Relaxed structures from a DFT study of the aqueous cleavage of the Si-O bond of Si(OH)2F-OSi(OH)3 (a cluster model of SiO2) by H2PO4⁻; 3 further explicit waters

They can include metastable forms and fragments. Learned potentials proposed many of the starting structures.

The reactants' complex (1 F, 13 H, 13 O, 1 P and 2 Si atoms, charge -1, singlet), relaxed in B3LYP-D4 in a continuum of water:
30
pbc="F F F"
O 0.023 2.843 3.019
Si 0.055 1.511 2.072
O 1.315 1.564 1.033
O 0.176 0.294 3.139
O -1.334 1.396 1.214
Si -2.15 1.222 -0.17
O -2.396 -0.346 -0.52
O -1.475 2.057 -1.39
F -3.602 1.866 0.037
O 0.817 0.662 -1.393
P 0.853 -0.852 -1.492
O 2.337 -1.379 -1.334
O 0.535 -1.32 -2.973
O -0.075 -1.548 -0.512
O 3.107 -0.721 1.112
O 0.807 -2.037 1.969
O -2.08 -1.003 -3.341
H -0.044 3.711 2.594
H 1.156 1.27 0.087
H 0.374 -0.611 2.78
H -1.563 -0.911 -0.456
H -0.585 1.676 -1.613
H 2.723 -1.142 -0.43
H -0.441 -1.211 -3.197
H 2.687 0.161 1.184
H 2.466 -1.308 1.571
H 0.544 -2.904 2.311
H 0.432 -1.96 1.05
H -2.371 -0.741 -2.443
H -2.291 -0.242 -3.905

The products' complex (1 F, 13 H, 13 O, 1 P and 2 Si atoms, charge -1, singlet), relaxed in B3LYP-D4 in a continuum of water:
30
pbc="F F F"
O -2.306 -0.527 2.286
Si -2.127 0.912 1.527
O -0.751 1.707 1.853
O -2.24 0.494 -0.054
O -3.369 1.857 2.033
Si -0.215 -2.458 -0.009
O 0.585 -3.467 -0.977
O -1.592 -2.012 -0.721
F -0.558 -3.218 1.369
O 3.095 -0.735 -0.141
P 1.732 -0.12 -0.135
O 1.27 0.054 -1.648
O 1.536 1.157 0.64
O 0.681 -1.177 0.478
O 0.836 3.494 -0.59
O 3.211 -3.365 -0.723
O -0.77 1.766 -1.862
H -2.348 -0.54 3.253
H 0.105 1.449 1.409
H -1.748 1.03 -0.737
H 1.583 -3.524 -0.884
H -1.937 -1.106 -0.496
H 0.476 0.647 -1.785
H 1.214 2.7 -0.138
H 3.547 -3.843 0.051
H 1.555 3.843 -1.137
H -1.132 2.028 -2.722
H 3.267 -2.401 -0.483
H -0.269 2.548 -1.502
H -3.331 2.808 1.849

An intermediate (1 F, 13 H, 13 O, 1 P and 2 Si atoms, charge -1, singlet), relaxed in B3LYP-D4 in a continuum of water:
30
pbc="F F F"
O -1.259 0.098 -2.495
Si 0.005 -0.878 -2.163
O 0.095 -2.002 -3.355
O 1.409 -0.037 -2.233
O -0.165 -1.585 -0.719
Si -0.073 -1.484 0.93
O 1.463 -1.48 1.619
O -1.513 -1.382 1.793
F -0.131 -3.206 1.068
O 0.322 2.711 0.278
P -0.723 1.612 0.701
O -1.184 2.199 2.087
O -1.842 1.462 -0.284
O 0.053 0.306 0.948
O 3.134 -0.266 -0.221
O 1.149 2.671 -2.178
O -2.298 0.429 3.613
H -1.552 0.658 -1.724
H -0.697 -2.526 -3.547
H 2.084 -0.16 -1.504
H 1.788 -2.374 1.805
H -1.889 -2.253 1.988
H -1.662 1.549 2.707
H -3.266 0.482 3.605
H 1.257 1.697 -2.319
H 2.624 -0.699 0.506
H 0.457 2.944 -2.799
H 0.612 2.703 -0.697
H -2.068 -0.316 2.999
H 3.868 -0.871 -0.409
